Relaxed surfaces of TlSn2Br5 (Pna21)

Miller indices refer to the conventional cell with roughly a = 12.9 Å, b = 8.4 Å, c = 9.2 Å. A slab's termination, or an adsorbate's site, needn't be the most stable one. Unless it was free, the lattice is the bulk crystal's, which may come from another functional.

A (011) slab (40 Br, 16 Sn and 8 Tl atoms), relaxed in r2SCAN+rVV10 with the first 24 atoms held:
64
Lattice="12.5847 0 0 0 13.0374 0 0 0 26.0854" pbc="T T F"
Sn 3.4 6.562 11.428
Sn 9.692 12.994 11.428
Br 3.499 0.016 11.634
Br 12.512 1.082 11.561
Br 6.22 5.437 11.561
Br 9.791 6.503 11.634
Br 9.066 2.953 12.36
Br 2.774 3.565 12.36
Tl 5.825 2.254 12.667
Tl 12.117 4.265 12.667
Br 8.159 9.472 13.419
Br 1.866 10.084 13.419
Sn 12.194 8.536 13.494
Sn 5.902 11.02 13.494
Sn 1.041 0.043 14.179
Br 1.259 6.534 14.246
Sn 7.333 6.475 14.179
Br 4.887 7.689 14.209
Br 11.18 11.867 14.209
Br 7.551 13.022 14.246
Br 4.017 1.17 15.225
Br 10.309 5.349 15.225
Br -0.001 2.382 15.461
Br 6.292 4.137 15.461
Br 0.683 9.453 7.219
Br 6.976 10.103 7.219
Sn 4.831 8.449 7.48
Sn 11.123 11.107 7.48
Br 0.215 0.022 7.861
Br 6.507 6.496 7.861
Br 10.128 7.386 7.937
Br 3.835 12.17 7.937
Sn 0.057 6.556 8.135
Sn 6.35 13.001 8.135
Br 9.398 1.116 8.997
Br 3.106 5.403 8.997
Br 5.422 2.388 9.359
Br 11.714 4.13 9.359
Sn 2.666 2.055 10.049
Sn 8.958 4.464 10.049
Tl 7.933 8.582 10.038
Tl 1.641 10.974 10.038
Br 4.498 8.976 10.195
Br 10.79 10.581 10.195
Br 0.611 7.631 10.617
Br 6.903 11.925 10.617
Br 11.719 8.843 16.306
Br 5.427 10.713 16.306
Tl 2.627 8.91 16.366
Tl 8.92 10.646 16.366
Sn 9.127 1.967 16.464
Sn 2.835 4.552 16.464
Br 7.824 7.422 17.063
Br 1.532 12.134 17.063
Sn 4.196 0.039 17.576
Sn 10.488 6.48 17.576
Br 10.389 0.036 17.856
Br 4.096 6.482 17.856
Br 6.944 1.26 17.955
Br 0.652 5.259 17.955
Tl 0.191 1.987 18.543
Tl 6.483 4.532 18.543
Br 3.454 2.823 18.559
Br 9.747 3.695 18.559

A (102) slab (60 Br, 24 Sn and 12 Tl atoms), relaxed in r2SCAN+rVV10 with the first 64 atoms held:
96
Lattice="8.1914 0 0 0 27.7699 0 0 0 31.9726" pbc="T T F"
Br 6.693 11.93 11.685
Tl 3.693 27.06 11.677
Sn 3.86 3.986 12.224
Sn 4.332 17.952 12.194
Sn 3.92 13.157 12.319
Br 6.812 26.142 12.324
Br 0.327 4.084 12.411
Br 7.864 17.998 12.4
Br 1.499 23.782 12.43
Br 5.511 1.805 13.07
Br 1.379 10.06 13.129
Tl 4.498 8.941 13.228
Br 5.446 15.184 13.349
Br 1.351 0.724 13.559
Br 1.415 14.042 13.673
Sn 4.271 23.254 13.706
Br 5.595 5.809 13.928
Tl 0.402 20.939 13.919
Sn 7.955 11.831 14.437
Sn 0.236 25.635 14.467
Sn 0.176 7.037 14.561
Br 4.423 11.877 14.643
Br 5.475 20.022 14.567
Br 2.597 17.662 14.673
Br 3.768 25.733 14.653
Br 6.776 23.454 15.312
Br 2.717 3.939 15.372
Tl 7.789 2.821 15.47
Br 6.841 9.063 15.591
Br 2.745 22.373 15.802
Br 2.68 7.922 15.916
Sn 8.016 17.134 15.949
Tl 3.693 14.818 16.162
Br 6.693 27.458 16.171
Sn 4.332 5.711 16.68
Sn 3.86 19.514 16.709
Sn 3.92 0.916 16.804
Br 6.812 13.901 16.81
Br 7.864 5.757 16.885
Br 1.499 11.541 16.915
Br 0.327 19.612 16.896
Br 5.511 17.333 17.555
Br 1.379 25.588 17.615
Tl 4.498 24.47 17.713
Br 5.446 2.942 17.834
Br 1.351 16.253 18.045
Br 1.415 1.801 18.159
Sn 4.271 11.013 18.192
Tl 0.402 8.697 18.405
Br 5.595 21.337 18.413
Sn 7.955 27.36 18.922
Sn 0.236 13.394 18.952
Sn 0.176 22.565 19.047
Br 5.475 7.78 19.052
Br 3.768 13.491 19.139
Br 4.423 27.406 19.128
Br 2.597 5.42 19.158
Br 6.776 11.213 19.798
Br 2.717 19.468 19.857
Tl 7.789 18.349 19.956
Br 6.841 24.591 20.077
Br 2.745 10.132 20.287
Sn 8.016 4.892 20.434
Br 2.68 23.45 20.401
Br 6.484 23.847 7.252
Sn 4.105 25.256 7.93
Br 1.32 22.222 8.607
Tl 4.331 21.277 8.841
Br 5.475 27.267 8.864
Br 1.399 26.317 9.158
Br 5.706 18.073 9.481
Sn 7.933 24.222 9.722
Sn 8.163 19.38 10.052
Br 2.65 2.11 10.279
Br 5.37 4.775 10.27
Br 4.392 23.98 10.328
Br 2.76 16.152 10.826
Tl 7.896 15.113 11.063
Br 6.75 21.317 11.214
Sn 0.095 1.69 11.29
Br 2.765 20.177 11.545
Tl 3.717 2.507 20.706
Sn 4.335 21.321 20.862
Sn 3.769 7.139 21.001
Br 0.337 7.289 21.436
Br 7.882 21.241 21.387
Br 6.778 1.488 21.453
Br 1.545 27.088 21.487
Br 5.484 5.027 21.873
Br 1.29 3.839 22.524
Sn 4.656 26.668 22.663
Tl 0.606 24.374 22.991
Sn 0.447 1.075 23.34
Br 3.755 1.065 23.91
Br 3.427 24.895 24.267
Br 6.919 26.582 24.337
